Relaxed structures from a DFT study of RuCl2(CO)2 adsorbed on Al-terminated RuAl(100)

They can include metastable forms and reference structures, such as a clean host or a free molecule. Learned potentials proposed many of the starting structures, and made any amorphous part.

A slab (Al48C2Cl2O2Ru37), relaxed in rev-vdW-DF2 with the first 48 atoms held:
91
Lattice="10.7907 0 0 -4.1503 9.9606 0 0 0 27.5" pbc="T T F"
Al 0 0 6
Al 4.15 0.83 6
Al 8.3 1.66 6
Al 1.66 2.49 6
Al 5.81 3.32 6
Al -0.83 4.15 6
Al 3.32 4.98 6
Al 7.471 5.81 6
Al 0.83 6.64 6
Al 4.98 7.471 6
Al -1.66 8.3 6
Al 2.49 9.131 6
Ru 2.075 0.415 7.496
Ru 6.225 1.245 7.496
Ru -0.415 2.075 7.496
Ru 3.735 2.905 7.496
Ru 7.886 3.735 7.496
Ru 1.245 4.565 7.496
Ru 5.395 5.395 7.496
Ru -1.245 6.225 7.496
Ru 2.905 7.056 7.496
Ru 7.055 7.886 7.496
Ru 0.415 8.716 7.496
Ru 4.565 9.546 7.496
Al 0 0 8.993
Al 4.15 0.83 8.993
Al 8.3 1.66 8.993
Al 1.66 2.49 8.993
Al 5.81 3.32 8.993
Al -0.83 4.15 8.993
Al 3.32 4.98 8.993
Al 7.471 5.81 8.993
Al 0.83 6.64 8.993
Al 4.98 7.471 8.993
Al -1.66 8.3 8.993
Al 2.49 9.131 8.993
Ru 2.075 0.415 10.489
Ru 6.225 1.245 10.489
Ru -0.415 2.075 10.489
Ru 3.735 2.905 10.489
Ru 7.886 3.735 10.489
Ru 1.245 4.565 10.489
Ru 5.395 5.395 10.489
Ru -1.245 6.225 10.489
Ru 2.905 7.056 10.489
Ru 7.055 7.886 10.489
Ru 0.415 8.716 10.489
Ru 4.565 9.546 10.489
Al -0.001 0.005 11.975
Al 4.157 0.83 11.991
Al 8.287 1.649 11.988
Al 1.656 2.49 11.977
Al 5.806 3.303 11.988
Al -0.817 4.146 11.961
Al 3.325 4.981 11.975
Al 7.462 5.82 11.962
Al 0.831 6.651 11.971
Al 4.982 7.466 11.977
Al -1.651 8.306 11.972
Al 2.488 9.136 11.991
Ru 2.08 0.419 13.525
Ru -0.438 2.075 13.545
Ru 3.746 2.901 13.53
Ru 7.891 3.742 13.467
Ru 1.244 4.571 13.522
Ru 5.405 5.373 13.546
Ru -1.245 6.225 13.508
Ru 2.907 7.061 13.524
Ru 7.062 7.886 13.522
Ru 4.558 9.553 13.529
Ru 6.206 1.215 13.57
Ru 0.426 8.732 13.551
Al 10.785 0.001 14.795
Al 1.661 2.493 14.782
Al -0.845 4.154 14.788
Al 3.324 4.976 14.796
Al 7.48 5.797 14.788
Al 0.829 6.655 14.787
Al 4.982 7.472 14.782
Al -1.646 8.305 14.788
Al 4.122 0.834 14.945
Al 8.254 1.696 14.88
Al 5.863 3.29 14.88
Al 2.504 9.104 14.945
Ru 6.502 1.641 16.84
Cl 4.07 1.041 17.222
Cl 2.7 9.117 17.222
C 8.196 1.899 17.544
C 6.138 3.313 17.551
O 9.243 2.05 18.031
O 5.919 4.349 18.037

A slab (Al48C2Cl2O2Ru37), relaxed in rev-vdW-DF2 with the first 48 atoms held:
91
Lattice="10.7907 0 0 -4.1503 9.9606 0 0 0 27.5" pbc="T T F"
Al 0 0 6
Al 4.15 0.83 6
Al 8.3 1.66 6
Al 1.66 2.49 6
Al 5.81 3.32 6
Al -0.83 4.15 6
Al 3.32 4.98 6
Al 7.471 5.81 6
Al 0.83 6.64 6
Al 4.98 7.471 6
Al -1.66 8.3 6
Al 2.49 9.131 6
Ru 2.075 0.415 7.496
Ru 6.225 1.245 7.496
Ru -0.415 2.075 7.496
Ru 3.735 2.905 7.496
Ru 7.886 3.735 7.496
Ru 1.245 4.565 7.496
Ru 5.395 5.395 7.496
Ru -1.245 6.225 7.496
Ru 2.905 7.056 7.496
Ru 7.055 7.886 7.496
Ru 0.415 8.716 7.496
Ru 4.565 9.546 7.496
Al 0 0 8.993
Al 4.15 0.83 8.993
Al 8.3 1.66 8.993
Al 1.66 2.49 8.993
Al 5.81 3.32 8.993
Al -0.83 4.15 8.993
Al 3.32 4.98 8.993
Al 7.471 5.81 8.993
Al 0.83 6.64 8.993
Al 4.98 7.471 8.993
Al -1.66 8.3 8.993
Al 2.49 9.131 8.993
Ru 2.075 0.415 10.489
Ru 6.225 1.245 10.489
Ru -0.415 2.075 10.489
Ru 3.735 2.905 10.489
Ru 7.886 3.735 10.489
Ru 1.245 4.565 10.489
Ru 5.395 5.395 10.489
Ru -1.245 6.225 10.489
Ru 2.905 7.056 10.489
Ru 7.055 7.886 10.489
Ru 0.415 8.716 10.489
Ru 4.565 9.546 10.489
Al 4.172 0.826 11.992
Al 8.289 1.646 11.985
Al 1.644 2.495 11.963
Al 5.802 3.304 11.985
Al -0.847 4.145 11.981
Al 3.311 4.995 11.98
Al 7.472 5.793 11.981
Al 0.845 6.649 11.975
Al 4.991 7.458 11.963
Al -1.657 8.318 11.975
Al 2.478 9.149 11.992
Al -4.133 9.958 11.98
Ru 2.101 0.426 13.534
Ru -0.414 2.107 13.536
Ru 3.697 2.903 13.477
Ru 7.835 3.659 13.541
Ru 5.424 5.408 13.536
Ru -1.241 6.232 13.478
Ru 2.906 7.084 13.534
Ru 4.578 9.51 13.477
Ru 6.224 1.243 13.581
Ru 1.208 4.574 13.561
Ru 7.078 7.855 13.561
Ru 0.435 8.745 13.557
Al 0.015 0 14.764
Al 1.658 2.492 14.802
Al 3.314 4.994 14.764
Al 0.819 6.672 14.795
Al 4.983 7.469 14.802
Al -1.627 8.302 14.795
Al 8.421 1.521 14.872
Al 5.636 3.378 14.872
Al -0.9 4.213 14.897
Al 7.556 5.77 14.897
Al 4.166 0.87 14.973
Al 2.521 9.161 14.973
C 7.664 3.403 15.643
O 8.374 4.468 16.238
Ru 6.692 1.945 16.538
Cl 4.221 1.213 17.204
Cl 2.817 9.344 17.204
C 7.163 2.652 18.216
O 7.484 3.132 19.219

A slab (Al48C2Cl2O2Ru37), relaxed in rev-vdW-DF2 with the first 48 atoms held:
91
Lattice="10.7907 0 0 -4.1503 9.9606 0 0 0 27.5" pbc="T T F"
Al 0 0 6
Al 4.15 0.83 6
Al 8.3 1.66 6
Al 1.66 2.49 6
Al 5.81 3.32 6
Al -0.83 4.15 6
Al 3.32 4.98 6
Al 7.471 5.81 6
Al 0.83 6.64 6
Al 4.98 7.471 6
Al -1.66 8.3 6
Al 2.49 9.131 6
Ru 2.075 0.415 7.496
Ru 6.225 1.245 7.496
Ru -0.415 2.075 7.496
Ru 3.735 2.905 7.496
Ru 7.886 3.735 7.496
Ru 1.245 4.565 7.496
Ru 5.395 5.395 7.496
Ru -1.245 6.225 7.496
Ru 2.905 7.056 7.496
Ru 7.055 7.886 7.496
Ru 0.415 8.716 7.496
Ru 4.565 9.546 7.496
Al 0 0 8.993
Al 4.15 0.83 8.993
Al 8.3 1.66 8.993
Al 1.66 2.49 8.993
Al 5.81 3.32 8.993
Al -0.83 4.15 8.993
Al 3.32 4.98 8.993
Al 7.471 5.81 8.993
Al 0.83 6.64 8.993
Al 4.98 7.471 8.993
Al -1.66 8.3 8.993
Al 2.49 9.131 8.993
Ru 2.075 0.415 10.489
Ru 6.225 1.245 10.489
Ru -0.415 2.075 10.489
Ru 3.735 2.905 10.489
Ru 7.886 3.735 10.489
Ru 1.245 4.565 10.489
Ru 5.395 5.395 10.489
Ru -1.245 6.225 10.489
Ru 2.905 7.056 10.489
Ru 7.055 7.886 10.489
Ru 0.415 8.716 10.489
Ru 4.565 9.546 10.489
Al 0.008 0.009 11.991
Al 4.135 0.83 11.987
Al 8.299 1.663 11.979
Al 1.655 2.479 11.991
Al 5.808 3.314 11.973
Al -0.833 4.151 11.979
Al 3.322 4.973 11.969
Al 7.476 5.815 11.973
Al 0.829 6.624 11.965
Al 4.988 7.471 11.969
Al -1.666 8.315 11.987
Al 2.505 9.138 11.965
Ru 6.206 1.238 13.544
Ru 3.726 2.885 13.525
Ru 7.876 3.742 13.528
Ru 1.248 4.553 13.522
Ru 5.399 5.393 13.516
Ru -1.246 6.247 13.545
Ru 2.912 7.051 13.517
Ru 7.07 7.901 13.525
Ru 0.43 8.705 13.472
Ru 4.578 9.548 13.521
Ru 2.049 0.432 13.574
Ru -0.408 2.071 13.554
Al 8.299 1.66 14.789
Al 5.789 3.313 14.799
Al -0.831 4.152 14.789
Al 3.324 4.962 14.78
Al 7.469 5.833 14.799
Al 0.837 6.637 14.784
Al 4.999 7.474 14.78
Al 2.496 9.125 14.784
Al 4.126 0.776 14.879
Al 1.659 2.514 14.946
Al -1.619 8.343 14.882
Al 6.617 9.953 14.944
Ru 2.479 0.142 16.837
Cl 1.862 2.574 17.222
Cl 6.642 9.741 17.221
C 4.148 0.534 17.539
C -1.389 8.42 17.559
O 5.178 0.779 18.026
O -1.214 7.377 18.05

A slab (Al48C2Cl2O2Ru37), relaxed in rev-vdW-DF2 with the first 48 atoms held:
91
Lattice="10.7907 0 0 -4.1503 9.9606 0 0 0 27.5" pbc="T T F"
Al 0 0 6
Al 4.15 0.83 6
Al 8.3 1.66 6
Al 1.66 2.49 6
Al 5.81 3.32 6
Al -0.83 4.15 6
Al 3.32 4.98 6
Al 7.471 5.81 6
Al 0.83 6.64 6
Al 4.98 7.471 6
Al -1.66 8.3 6
Al 2.49 9.131 6
Ru 2.075 0.415 7.496
Ru 6.225 1.245 7.496
Ru -0.415 2.075 7.496
Ru 3.735 2.905 7.496
Ru 7.886 3.735 7.496
Ru 1.245 4.565 7.496
Ru 5.395 5.395 7.496
Ru -1.245 6.225 7.496
Ru 2.905 7.056 7.496
Ru 7.055 7.886 7.496
Ru 0.415 8.716 7.496
Ru 4.565 9.546 7.496
Al 0 0 8.993
Al 4.15 0.83 8.993
Al 8.3 1.66 8.993
Al 1.66 2.49 8.993
Al 5.81 3.32 8.993
Al -0.83 4.15 8.993
Al 3.32 4.98 8.993
Al 7.471 5.81 8.993
Al 0.83 6.64 8.993
Al 4.98 7.471 8.993
Al -1.66 8.3 8.993
Al 2.49 9.131 8.993
Ru 2.075 0.415 10.489
Ru 6.225 1.245 10.489
Ru -0.415 2.075 10.489
Ru 3.735 2.905 10.489
Ru 7.886 3.735 10.489
Ru 1.245 4.565 10.489
Ru 5.395 5.395 10.489
Ru -1.245 6.225 10.489
Ru 2.905 7.056 10.489
Ru 7.055 7.886 10.489
Ru 0.415 8.716 10.489
Ru 4.565 9.546 10.489
Al -0.002 0.007 11.969
Al 4.154 0.83 11.979
Al 8.303 1.666 11.973
Al 1.665 2.501 11.991
Al 5.812 3.317 11.979
Al -0.815 4.151 11.987
Al 3.312 4.971 11.991
Al 7.456 5.803 11.965
Al 0.836 6.626 11.987
Al 4.973 7.469 11.969
Al -1.659 8.317 11.965
Al 2.485 9.126 11.973
Ru 2.072 0.427 13.521
Ru 6.235 1.239 13.528
Ru -0.406 2.095 13.525
Ru 7.905 3.743 13.545
Ru 5.383 5.393 13.522
Ru -1.26 6.235 13.473
Ru 2.891 7.04 13.525
Ru 7.048 7.891 13.517
Ru 0.416 8.695 13.544
Ru 4.561 9.549 13.516
Ru 3.729 2.91 13.554
Ru 1.272 4.548 13.573
Al -0.004 0.018 14.78
Al 4.151 0.829 14.789
Al 8.322 1.667 14.799
Al 5.812 3.32 14.789
Al 7.465 5.816 14.784
Al 4.962 7.467 14.78
Al -1.667 8.304 14.784
Al 2.492 9.108 14.799
Al 1.662 2.466 14.945
Al -0.806 4.205 14.881
Al 3.343 4.988 14.946
Al 0.789 6.597 14.88
Ru 0.839 4.835 16.837
Cl 1.458 2.406 17.221
Cl 3.32 5.2 17.222
C 0.557 6.523 17.545
C -0.825 4.444 17.552
O 8.937 4.202 18.041
O 0.385 7.567 18.033

A slab (Al48C2Cl2O2Ru37), relaxed in rev-vdW-DF2 with the first 48 atoms held:
91
Lattice="10.7907 0 0 -4.1503 9.9606 0 0 0 27.5" pbc="T T F"
Al 0 0 6
Al 4.15 0.83 6
Al 8.3 1.66 6
Al 1.66 2.49 6
Al 5.81 3.32 6
Al -0.83 4.15 6
Al 3.32 4.98 6
Al 7.471 5.81 6
Al 0.83 6.64 6
Al 4.98 7.471 6
Al -1.66 8.3 6
Al 2.49 9.131 6
Ru 2.075 0.415 7.496
Ru 6.225 1.245 7.496
Ru -0.415 2.075 7.496
Ru 3.735 2.905 7.496
Ru 7.886 3.735 7.496
Ru 1.245 4.565 7.496
Ru 5.395 5.395 7.496
Ru -1.245 6.225 7.496
Ru 2.905 7.056 7.496
Ru 7.055 7.886 7.496
Ru 0.415 8.716 7.496
Ru 4.565 9.546 7.496
Al 0 0 8.993
Al 4.15 0.83 8.993
Al 8.3 1.66 8.993
Al 1.66 2.49 8.993
Al 5.81 3.32 8.993
Al -0.83 4.15 8.993
Al 3.32 4.98 8.993
Al 7.471 5.81 8.993
Al 0.83 6.64 8.993
Al 4.98 7.471 8.993
Al -1.66 8.3 8.993
Al 2.49 9.131 8.993
Ru 2.075 0.415 10.489
Ru 6.225 1.245 10.489
Ru -0.415 2.075 10.489
Ru 3.735 2.905 10.489
Ru 7.886 3.735 10.489
Ru 1.245 4.565 10.489
Ru 5.395 5.395 10.489
Ru -1.245 6.225 10.489
Ru 2.905 7.056 10.489
Ru 7.055 7.886 10.489
Ru 0.415 8.716 10.489
Ru 4.565 9.546 10.489
Al 4.141 0.83 11.979
Al 8.296 1.663 11.973
Al 1.661 2.487 11.972
Al 5.812 3.317 11.976
Al -0.827 4.145 11.973
Al 3.324 4.987 11.977
Al 7.467 5.815 11.979
Al 0.828 6.646 11.974
Al 4.983 7.464 11.986
Al -1.652 8.303 11.979
Al 2.488 9.131 11.983
Al -4.15 9.958 11.982
Ru 2.049 0.412 13.545
Ru 6.221 1.227 13.539
Ru -0.411 2.054 13.53
Ru 3.73 2.916 13.528
Ru 7.889 3.746 13.531
Ru 1.255 4.567 13.525
Ru 5.396 5.397 13.535
Ru -1.25 6.218 13.532
Ru 2.907 7.069 13.526
Ru 7.053 7.895 13.528
Ru 0.436 8.728 13.546
Ru 4.565 9.54 13.506
Al 4.133 0.837 14.796
Al 8.299 1.651 14.774
Al 1.655 2.491 14.797
Al 5.813 3.319 14.786
Al -0.818 4.135 14.79
Al 3.322 4.994 14.846
Al 7.466 5.821 14.849
Al 0.836 6.646 14.783
Al -1.657 8.3 14.784
Al 4.981 7.475 14.885
Al 2.535 9.125 14.95
Al 6.6 9.937 14.947
O 3.372 5.301 17.132
O 7.305 6.09 17.133
C 3.936 6.324 17.34
C 6.391 6.817 17.34
Cl 2.808 9.225 17.306
Cl 6.307 9.931 17.303
Ru 4.905 7.854 17.384
